Relaxed structures from a DFT study of atomic P adsorbed on Si-terminated Mo3Si(110)

They can include metastable forms and reference structures, such as a clean host or a free molecule. Learned potentials proposed many of the starting structures, and made any amorphous part.

A slab (Mo48PSi24), relaxed in rev-vdW-DF2 with the first 32 atoms held:
73
Lattice="11.9807 0 0 -3.9936 11.2955 0 0 0 20" pbc="T T F"
Si 5.99 0 6
Si 9.984 1.412 6
Si 1.997 2.824 6
Si 5.99 4.236 6
Si -1.997 5.648 6
Si 1.997 7.06 6
Si 5.99 8.472 6
Si -1.997 9.884 6
Mo 0.499 0.706 6.865
Mo 3.494 0.706 6.865
Mo -0.499 3.53 6.865
Mo 8.486 3.53 6.865
Mo 4.493 6.354 6.865
Mo 7.488 6.354 6.865
Mo 0.499 9.178 6.865
Mo 3.494 9.178 6.865
Mo 7.987 0.706 7.729
Mo 5.99 2.118 7.729
Mo 3.994 3.53 7.729
Mo 1.997 4.942 7.729
Mo 0 6.354 7.729
Mo -1.997 7.766 7.729
Mo 7.987 9.178 7.729
Mo 5.99 10.589 7.729
Mo 1.498 2.118 8.594
Mo 10.483 2.118 8.594
Mo 6.489 4.942 8.594
Mo 9.485 4.942 8.594
Mo 2.496 7.766 8.594
Mo 5.491 7.766 8.594
Mo -1.498 10.589 8.594
Mo 1.498 10.589 8.594
Si 0.007 0.013 9.437
Si 3.992 1.404 9.428
Si 7.988 2.832 9.428
Si -0.007 4.223 9.437
Si 4.003 5.658 9.438
Si 7.979 7.046 9.436
Si 0.008 8.486 9.436
Si 3.984 9.874 9.438
Mo 9.426 0.627 10.318
Mo 6.547 0.781 10.328
Mo 5.434 3.455 10.328
Mo 2.555 3.608 10.318
Mo 1.438 6.269 10.318
Mo -1.436 6.441 10.321
Mo -2.558 9.09 10.321
Mo 6.549 9.262 10.318
Mo 1.987 0.698 11.162
Mo 0 2.118 11.159
Mo 9.994 3.538 11.162
Mo 7.984 4.937 11.153
Mo 6.001 6.366 11.155
Mo 3.994 7.766 11.158
Mo 1.987 9.165 11.155
Mo 0.004 10.594 11.153
Mo 4.409 1.99 12.107
Mo 7.57 2.246 12.107
Mo 0.459 4.877 12.107
Mo 3.538 5.017 12.097
Mo 8.44 7.7 12.11
Mo -0.454 7.832 12.11
Mo 4.448 10.516 12.097
Mo 7.527 10.655 12.107
Si 6.062 0.042 12.722
Si 9.939 1.355 12.696
Si 2.041 2.882 12.696
Si 5.917 4.195 12.723
Si -1.952 5.714 12.687
Si 1.95 6.994 12.69
Si 6.036 8.539 12.69
Si -2.042 9.818 12.687
P 5.989 2.12 14.031

A slab (Mo48PSi24), relaxed in rev-vdW-DF2 with the first 32 atoms held:
73
Lattice="11.9807 0 0 -3.9936 11.2955 0 0 0 20" pbc="T T F"
Si 5.99 0 6
Si 9.984 1.412 6
Si 1.997 2.824 6
Si 5.99 4.236 6
Si -1.997 5.648 6
Si 1.997 7.06 6
Si 5.99 8.472 6
Si -1.997 9.884 6
Mo 0.499 0.706 6.865
Mo 3.494 0.706 6.865
Mo -0.499 3.53 6.865
Mo 8.486 3.53 6.865
Mo 4.493 6.354 6.865
Mo 7.488 6.354 6.865
Mo 0.499 9.178 6.865
Mo 3.494 9.178 6.865
Mo 7.987 0.706 7.729
Mo 5.99 2.118 7.729
Mo 3.994 3.53 7.729
Mo 1.997 4.942 7.729
Mo 0 6.354 7.729
Mo -1.997 7.766 7.729
Mo 7.987 9.178 7.729
Mo 5.99 10.589 7.729
Mo 1.498 2.118 8.594
Mo 10.483 2.118 8.594
Mo 6.489 4.942 8.594
Mo 9.485 4.942 8.594
Mo 2.496 7.766 8.594
Mo 5.491 7.766 8.594
Mo -1.498 10.589 8.594
Mo 1.498 10.589 8.594
Si 0.01 0.014 9.441
Si 3.983 1.397 9.436
Si 7.997 2.838 9.441
Si -0.006 4.227 9.434
Si 4.004 5.655 9.431
Si 7.976 7.045 9.436
Si 0.003 8.484 9.431
Si 3.977 9.861 9.457
Mo 9.434 0.635 10.299
Mo 6.559 0.781 10.322
Mo 5.431 3.443 10.317
Mo 2.56 3.606 10.316
Mo 1.441 6.274 10.348
Mo -1.447 6.439 10.316
Mo -2.558 9.092 10.317
Mo 6.538 9.268 10.322
Mo 4.002 7.736 11.148
Mo 1.965 9.176 11.147
Mo 1.988 0.709 11.167
Mo 0.003 2.122 11.161
Mo 9.986 3.534 11.161
Mo 7.992 4.934 11.167
Mo 5.992 6.338 11.155
Mo -0.016 10.586 11.155
Mo 4.434 2.063 12.112
Mo 7.539 2.189 12.104
Mo 0.439 4.856 12.099
Mo 3.539 4.981 12.096
Mo 8.455 7.692 12.112
Mo -0.477 7.82 12.096
Mo 4.45 10.528 12.113
Mo 7.539 10.662 12.104
Si 5.997 0.109 12.681
Si 9.941 1.351 12.684
Si 2.038 2.889 12.697
Si 5.944 4.168 12.691
Si -1.949 5.708 12.697
Si 6.092 8.515 12.681
Si -2.045 9.817 12.691
Si 1.936 6.973 12.768
P 3.207 8.776 13.393
